Relaxed structures: P-3m1 Ta2C(01-11) on Fm-3m Al(111)

5 cells of Ta2C(01-11) on 13 of Al(111), with [1-101] along [2-31]; the film is strained by +2.0% and +0.2% in the plane and −0.7% along its normal. The learned potential PET-MAD placed the film on the substrate, for up to three pairs of terminations. DFT then relaxed up to 6 Å on each side of the interface, with the rest of the substrate held and the rest of the film rigid, and the same atoms of each slab alone.

The interface (78 Al, 25 C and 50 Ta atoms), relaxed in r2SCAN+rVV10:
153
Lattice="-1.4063 7.3076 0 -11.2508 -4.8717 0 0 0 38.4" pbc="T T F"
Al -9.846 -4.069 7.559
Al -11.252 -1.633 7.559
Al -8.44 -1.633 7.559
Al -5.627 -1.633 7.559
Al -9.846 0.803 7.559
Al -7.034 0.803 7.559
Al -4.221 0.803 7.559
Al -1.408 0.803 7.559
Al -8.44 3.239 7.559
Al -5.627 3.239 7.559
Al -2.814 3.239 7.559
Al -4.221 5.675 7.559
Al -1.408 5.675 7.559
Al -11.249 -3.252 9.878
Al -8.437 -3.252 9.878
Al -9.843 -0.816 9.878
Al -7.03 -0.816 9.878
Al -4.217 -0.816 9.878
Al -11.249 1.62 9.878
Al -8.437 1.62 9.878
Al -5.624 1.62 9.878
Al -2.811 1.62 9.878
Al -7.03 4.056 9.878
Al -4.217 4.056 9.878
Al -1.405 4.056 9.878
Al -2.811 6.492 9.878
Al -9.844 -2.436 12.174
Al -7.032 -2.436 12.174
Al -11.251 0 12.174
Al -8.438 0 12.174
Al -5.625 0 12.174
Al -2.813 0 12.174
Al 0 0 12.174
Al -9.844 2.436 12.174
Al -7.032 2.436 12.174
Al -4.219 2.436 12.174
Al -1.406 2.436 12.174
Al -5.625 4.872 12.174
Al -2.813 4.872 12.174
Al -9.844 -4.06 14.471
Al -11.251 -1.624 14.471
Al -8.438 -1.624 14.471
Al -5.625 -1.624 14.471
Al -9.844 0.812 14.471
Al -7.032 0.812 14.471
Al -4.219 0.812 14.471
Al -1.406 0.812 14.471
Al -8.438 3.248 14.471
Al -5.625 3.248 14.471
Al -2.813 3.248 14.471
Al -4.219 5.684 14.471
Al -1.406 5.684 14.471
Al -8.448 -3.266 16.744
Al -7.075 -0.811 16.741
Al -5.642 1.65 16.723
Al -4.19 4.091 16.748
Al -11.185 -3.254 16.843
Al -4.17 -0.803 16.782
Al -11.21 1.591 16.76
Al -8.424 1.613 16.803
Al -2.766 1.625 16.787
Al -1.347 4.033 16.786
Al -6.994 4.06 16.775
Al -2.756 6.506 16.776
Al -9.816 -0.825 16.857
Al -6.878 -2.44 18.908
Al -5.586 0.128 18.86
Al -4.391 2.599 18.943
Al -2.929 4.917 18.99
Al -1.424 7.169 19.04
Al -9.686 2.228 19.1
Al -11.23 -0.191 19.189
Al -2.83 0.053 19.172
Al -1.537 2.38 19.166
Al -7.093 2.45 19.172
Al -5.657 5.038 19.219
Al -9.813 -2.765 19.269
Al -8.407 -0.319 19.323
Ta -7.777 -3.245 21.298
Ta -5.81 -0.859 21.298
Ta -3.791 1.579 21.333
Ta -11.149 1.666 21.33
Ta -1.825 4.079 21.346
C -9.928 -3.45 21.435
C -7.959 -1.033 21.433
C -2.033 6.234 21.443
C -5.935 1.309 21.452
C -3.958 3.733 21.457
Ta -10.108 -1.292 21.605
Ta -0.828 1.074 21.568
Ta -8.106 1.154 21.6
Ta -6.098 3.498 21.584
Ta -4.172 5.904 21.584
Ta -9.774 -3.6 23.62
Ta -7.804 -1.172 23.617
Ta -5.825 1.24 23.64
Ta -3.849 3.672 23.649
Ta -1.889 6.127 23.64
C -9.982 -1.422 23.764
C -8.01 1.008 23.759
C -0.699 1.003 23.753
C -6.035 3.425 23.759
C -4.071 5.859 23.764
Ta -4.854 -1.694 23.928
Ta -2.884 0.739 23.933
Ta -10.204 0.764 23.938
Ta -8.229 3.199 23.928
Ta -0.92 3.185 23.939
Ta -9.813 -1.573 25.942
Ta -7.845 0.863 25.942
Ta -0.532 0.863 25.942
Ta -5.876 3.299 25.942
Ta -3.907 5.735 25.942
C -4.681 -1.826 26.117
C -10.025 0.609 26.117
C -2.712 0.609 26.117
C -8.056 3.045 26.117
C -0.743 3.045 26.117
Ta -6.86 -2.081 26.294
Ta -12.204 0.355 26.294
Ta -4.891 0.355 26.294
Ta -10.235 2.791 26.294
Ta -2.922 2.791 26.294
Ta -9.846 0.469 28.301
Ta -2.533 0.469 28.301
Ta -7.877 2.905 28.301
Ta -0.564 2.905 28.301
Ta -5.908 5.341 28.301
C -6.683 -2.217 28.475
C -12.027 0.219 28.475
C -4.715 0.219 28.475
C -10.059 2.655 28.475
C -2.746 2.655 28.475
Ta -8.857 -2.472 28.578
Ta -6.888 -0.036 28.578
Ta -12.232 2.4 28.578
Ta -4.919 2.4 28.578
Ta -2.95 4.836 28.578
Ta -6.609 -2.286 30.585
Ta -11.953 0.15 30.585
Ta -4.64 0.15 30.585
Ta -9.985 2.586 30.585
Ta -2.672 2.586 30.585
Ta -10.871 -2.868 30.831
Ta -8.902 -0.432 30.831
Ta -1.589 -0.432 30.831
Ta -6.933 2.004 30.831
Ta -4.964 4.44 30.831
C -8.751 -2.567 30.88
C -6.782 -0.131 30.88
C -12.126 2.305 30.88
C -4.813 2.305 30.88
C -2.844 4.74 30.88

The strained slab of P-3m1 Ta2C(01-11) alone (25 C and 50 Ta atoms), relaxed in r2SCAN+rVV10:
75
Lattice="-1.4063 7.3076 0 -11.2508 -4.8717 0 0 0 23.04" pbc="T T F"
C -9.907 -3.424 6.709
C -7.938 -0.988 6.709
C -5.969 1.448 6.709
C -4 3.884 6.709
C -2.031 6.32 6.709
Ta -7.762 -3.147 6.795
Ta -5.793 -0.711 6.795
Ta -11.137 1.725 6.795
Ta -3.824 1.725 6.795
Ta -1.855 4.161 6.795
Ta -10.076 -1.278 7.04
Ta -8.107 1.158 7.04
Ta -0.794 1.158 7.04
Ta -6.138 3.594 7.04
Ta -4.169 6.03 7.04
Ta -9.765 -3.561 9.031
Ta -7.796 -1.125 9.031
Ta -5.827 1.311 9.031
Ta -3.859 3.747 9.031
Ta -1.89 6.183 9.031
C -9.977 -1.371 9.177
C -8.008 1.065 9.177
C -0.695 1.065 9.177
C -6.039 3.5 9.177
C -4.07 5.936 9.177
Ta -4.858 -1.615 9.351
Ta -10.203 0.821 9.351
Ta -2.889 0.821 9.351
Ta -8.234 3.257 9.351
Ta -0.921 3.257 9.351
Ta -9.804 -1.509 11.346
Ta -7.835 0.927 11.346
Ta -0.522 0.927 11.346
Ta -5.866 3.363 11.346
Ta -3.897 5.799 11.346
C -4.671 -1.762 11.521
C -10.015 0.674 11.521
C -2.702 0.674 11.521
C -8.047 3.11 11.521
C -0.734 3.11 11.521
Ta -6.85 -2.016 11.698
Ta -12.195 0.419 11.698
Ta -4.881 0.419 11.698
Ta -10.226 2.855 11.698
Ta -2.913 2.855 11.698
Ta -11.806 -1.902 13.706
Ta -4.493 -1.902 13.706
Ta -9.837 0.534 13.706
Ta -2.524 0.534 13.706
Ta -7.868 2.97 13.706
C -6.674 -2.152 13.879
C -12.018 0.284 13.879
C -4.705 0.284 13.879
C -10.049 2.72 13.879
C -2.736 2.72 13.879
Ta -8.848 -2.407 13.982
Ta -6.879 0.029 13.982
Ta -12.223 2.465 13.982
Ta -4.91 2.465 13.982
Ta -2.941 4.901 13.982
Ta -6.6 -2.222 15.99
Ta -11.944 0.214 15.99
Ta -4.631 0.214 15.99
Ta -9.975 2.65 15.99
Ta -2.662 2.65 15.99
Ta -10.861 -2.803 16.235
Ta -8.892 -0.367 16.235
Ta -1.579 -0.367 16.235
Ta -6.923 2.069 16.235
Ta -4.955 4.505 16.235
C -8.742 -2.503 16.285
C -6.773 -0.067 16.285
C -12.117 2.369 16.285
C -4.804 2.369 16.285
C -2.835 4.805 16.285
